Relaxed structures: Fm-3m Ag(110) on Fd-3m ZnGa2O4(110)

4 cells of Ag(110) on 1 of ZnGa2O4(110), with [1-10] along [1-10]; the film is strained by +1.9% and +1.9% in the plane and −1.2% along its normal. The learned potential PET-MAD placed the film on the substrate, for up to three pairs of terminations. DFT then relaxed up to 6 Å on each side of the interface, with the rest of the substrate held and the rest of the film rigid, and the same atoms of each slab alone.

The interface (Ag32Ga28O56Zn14), relaxed in r2SCAN+rVV10:
130
Lattice="5.8848 0 0 0 8.3223 0 0 0 46.08" pbc="T T F"
O 2.953 4.869 6.983
O 2.944 1.288 7.364
Ga 2.947 3.179 7.407
Zn 2.944 6.181 8.377
O 1.551 2.928 8.733
O 4.336 2.924 8.738
O 1.428 7.407 8.687
O 4.459 7.407 8.688
Ga 1.605 0.915 8.766
Ga 4.281 0.913 8.768
Zn 0 3.943 8.99
O 0.002 0.962 9.872
Ga 0.002 7.223 9.945
O 2.943 1.165 10.137
Ga 2.942 3.124 10.219
O 2.942 5.07 10.249
O 0.001 5.299 10.261
Zn 0 2.032 11.583
O 1.576 3.222 11.619
O 4.307 3.221 11.62
Ga 1.485 5.237 11.601
Ga 4.399 5.237 11.6
O 1.31 7.183 11.585
O 4.574 7.184 11.586
Zn 2.942 8.228 11.659
O 2.942 5.106 12.93
O 0 5.296 12.93
Ga 2.942 3.121 13.064
Ga 0 7.282 13.064
O 0 0.945 13.198
O 2.942 1.135 13.198
Ga 1.471 1.04 14.535
Ga 4.414 1.04 14.535
O 1.605 3.026 14.535
O 4.279 3.026 14.535
Zn 0 4.161 14.535
Zn 2.942 6.242 14.535
O 1.337 7.377 14.535
O 4.548 7.377 14.535
O 0 0.945 15.872
O 2.942 1.135 15.872
Ga 2.942 3.121 16.006
Ga 0 7.282 16.006
O 2.942 5.106 16.141
O 0 5.296 16.141
Zn 2.942 0 17.478
Zn 0 2.081 17.478
O 1.605 3.216 17.478
O 4.279 3.216 17.478
Ga 1.471 5.202 17.478
Ga 4.414 5.202 17.478
O 1.337 7.187 17.478
O 4.548 7.187 17.478
O 2.942 5.106 18.815
O 0 5.296 18.815
Ga 2.942 3.121 18.949
Ga 0 7.282 18.949
O 0 0.945 19.083
O 2.942 1.135 19.083
Ga 1.471 1.04 20.42
Ga 4.414 1.04 20.42
O 1.605 3.026 20.42
O 4.279 3.026 20.42
Zn 0 4.161 20.42
Zn 2.942 6.242 20.42
O 1.337 7.377 20.42
O 4.548 7.377 20.42
O 0 0.945 21.757
O 2.942 1.135 21.757
Ga 2.942 3.121 21.891
Ga 0 7.282 21.891
O 2.942 5.106 22.026
O 0 5.296 22.026
Ga 1.474 5.216 23.347
Ga 4.411 5.216 23.347
Zn 2.942 8.252 23.305
Zn 0 2.071 23.355
O 1.593 3.227 23.355
O 4.292 3.227 23.355
O 1.314 7.176 23.362
O 4.57 7.176 23.362
O 2.942 5.095 24.674
O 0 5.262 24.709
O 2.942 1.188 24.818
Ga 2.942 3.15 24.814
Ga 0 7.217 24.957
O 0 1.022 25.057
Zn 0 3.943 26.078
Ga 1.577 0.939 26.168
Ga 4.308 0.939 26.168
O 1.381 7.42 26.222
O 4.503 7.42 26.222
O 1.605 2.969 26.324
O 4.28 2.969 26.324
Zn 2.942 6.293 26.286
O 2.942 1.101 27.517
Ga 2.942 3.198 27.794
O 2.943 5.071 27.769
Ag 1.39 5.766 29.245
Ag 4.495 5.767 29.244
Ag 1.392 1.423 29.372
Ag 4.492 1.423 29.372
Ag 2.942 3.521 30.543
Ag 0 3.589 30.545
Ag 0 7.693 30.691
Ag 2.942 7.709 30.703
Ag 1.458 1.48 32.127
Ag 4.425 1.48 32.127
Ag 1.46 5.602 32.069
Ag 4.423 5.602 32.069
Ag 2.941 3.56 33.465
Ag 5.883 3.56 33.476
Ag 2.941 7.696 33.51
Ag 5.883 7.694 33.53
Ag 1.47 1.469 34.94
Ag 4.412 1.469 34.94
Ag 1.47 5.63 34.94
Ag 4.412 5.63 34.94
Ag 0.004 3.55 36.334
Ag 2.946 3.55 36.334
Ag 0.004 7.711 36.334
Ag 2.946 7.711 36.334
Ag 1.472 1.468 37.829
Ag 4.414 1.468 37.829
Ag 1.472 5.63 37.829
Ag 4.414 5.63 37.829
Ag 2.94 3.549 39.103
Ag 5.882 3.549 39.103
Ag 2.94 7.71 39.103
Ag 5.882 7.71 39.103

The strained slab of Fm-3m Ag(110) alone (Ag32), relaxed in r2SCAN+rVV10:
32
Lattice="5.8848 0 0 0 8.3223 0 0 0 23.04" pbc="T T F"
Ag 4.407 1.45 6.64
Ag 1.464 1.452 6.639
Ag 1.467 5.608 6.64
Ag 4.409 5.61 6.64
Ag 2.941 3.529 7.912
Ag 5.881 3.531 7.914
Ag 2.937 7.693 7.91
Ag 5.882 7.69 7.91
Ag 4.413 1.447 9.416
Ag 1.472 1.452 9.415
Ag 1.466 5.611 9.415
Ag 4.408 5.613 9.415
Ag 2.938 3.53 10.8
Ag 5.879 3.532 10.802
Ag 2.939 7.692 10.8
Ag 5.883 7.692 10.801
Ag 1.467 1.45 12.238
Ag 4.41 1.45 12.238
Ag 1.467 5.611 12.238
Ag 4.41 5.611 12.238
Ag 0.001 3.531 13.632
Ag 2.944 3.531 13.632
Ag 0.001 7.692 13.632
Ag 2.944 7.692 13.632
Ag 1.47 1.45 15.127
Ag 4.412 1.45 15.127
Ag 1.47 5.611 15.127
Ag 4.412 5.611 15.127
Ag 2.937 3.53 16.401
Ag 5.88 3.53 16.401
Ag 2.937 7.691 16.401
Ag 5.88 7.691 16.401
